Relaxed surfaces of HgSO4 (Pmn21)

Miller indices refer to the conventional cell with roughly a = 6.7 Å, b = 4.9 Å, c = 4.9 Å. A slab's termination, or an adsorbate's site, needn't be the most stable one. Unless it was free, the lattice is the bulk crystal's, which may come from another functional.

A (011) slab (6 Hg, 24 O and 6 S atoms), relaxed in r2SCAN with the first 12 atoms held:
36
Lattice="6.6273 0 0 0 6.8205 0 0 0 23.5803" pbc="T T F"
O 0 3.262 10.48
O 2.138 1.176 11.281
O 4.49 1.176 11.281
Hg 0 0.647 11.735
S 0 4.099 11.7
O 1.176 5.017 11.716
O 5.451 5.017 11.716
S 3.314 1.182 12.199
Hg 3.314 4.557 12.24
O 0 3.185 12.858
O 3.314 2.393 13.049
O 3.314 0.014 13.1
O 0 6.531 7.168
O 2.136 4.45 7.848
O 4.491 4.45 7.848
O 1.181 1.596 8.215
O 5.446 1.596 8.215
S 0 0.665 8.265
Hg 0 4.283 8.338
S 3.314 4.548 8.75
Hg 3.314 1.216 8.87
O 3.314 5.815 9.517
O 0 6.711 9.543
O 3.314 3.451 9.752
O 0 0.003 13.932
O 2.142 4.506 14.725
O 4.485 4.506 14.725
Hg 0 4.24 15.043
S 0 0.647 15.27
O 1.166 1.585 15.415
O 5.462 1.585 15.415
Hg 3.314 1.108 15.525
S 3.314 4.53 15.684
O 0 6.414 16.279
O 3.314 5.776 16.462
O 3.314 3.362 16.553

A (010) slab (6 Hg, 24 O and 6 S atoms), relaxed in r2SCAN:
36
Lattice="4.8488 0 0 0 6.6273 0 0 0 26.8421" pbc="T T F"
O 4.264 2.128 6.951
O 4.264 4.5 6.951
Hg 4.462 0 7.374
S 4.789 3.314 7.721
O 1.397 3.314 7.776
O 1.907 0 8.055
O 4.268 3.314 9.108
S 2.106 0 9.53
O 3.572 0 9.75
Hg 2.22 3.314 10.101
O 1.453 1.175 10.158
O 1.453 5.452 10.158
O 3.939 2.138 11.877
O 3.939 4.489 11.877
Hg 4.625 0 11.952
O 1.199 3.314 12.346
S 4.584 3.314 12.53
O 1.9 0 12.853
O 4.325 3.314 13.989
S 2.159 0 14.312
O 3.623 0 14.496
Hg 2.201 3.314 14.89
O 1.514 1.176 14.965
O 1.514 5.452 14.965
Hg 4.644 0 16.741
O 3.877 2.139 16.684
O 3.877 4.488 16.684
O 1.148 3.314 17.092
S 4.53 3.314 17.312
O 1.843 0 17.734
O 4.331 3.314 18.787
S 2.364 0 19.121
O 3.822 0 19.066
Hg 2.037 3.314 19.468
O 1.84 1.186 19.891
O 1.84 5.441 19.891

A (100) slab (8 Hg, 32 O and 8 S atoms), relaxed in r2SCAN:
48
Lattice="4.8488 0 0 0 9.5934 0 0 0 26.4331" pbc="T T F"
O 4.377 8.868 7.007
O 3.626 2.318 7.171
O 3.504 4.729 7.176
O 0.703 3.595 7.761
S 4.099 3.549 7.904
Hg 2.5 0.854 8.078
Hg 1.873 5.708 8.084
S 0.125 8.314 8.2
O 0.019 6.822 8.271
O 1.615 8.551 8.259
O 3.632 3.526 9.293
O 4.299 8.907 9.39
O 1.584 1.087 10.267
O 1.497 5.543 10.402
O 2.026 7.744 11.314
O 3.653 1.496 11.527
S 2.175 1.602 11.517
Hg 4.619 3.902 11.459
O 3.647 6.008 11.479
S 2.193 6.286 11.486
Hg 4.769 8.808 11.571
O 1.847 3.041 11.707
O 1.583 0.788 12.622
O 1.542 5.824 12.749
O 3.966 8.534 13.597
O 4.008 3.977 13.723
O 4.271 1.724 14.638
S 4.6 3.162 14.829
O 1.229 3.269 14.818
Hg 2.345 5.55 14.775
Hg 2.195 0.863 14.886
S 4.617 8.072 14.859
O 1.223 8.35 14.866
O 4.45 6.614 15.031
O 3.921 8.815 15.943
O 4.008 3.678 16.078
O 1.874 5.45 16.955
O 1.207 1.238 17.052
O 4.04 5.807 18.087
S 2.549 6.044 18.146
O 2.444 7.536 18.074
Hg 0.075 3.911 18.268
Hg 4.297 8.65 18.262
S 1.675 1.215 18.441
O 3.127 1.17 18.585
O 1.08 0.035 19.169
O 1.202 2.447 19.174
O 1.953 5.49 19.338
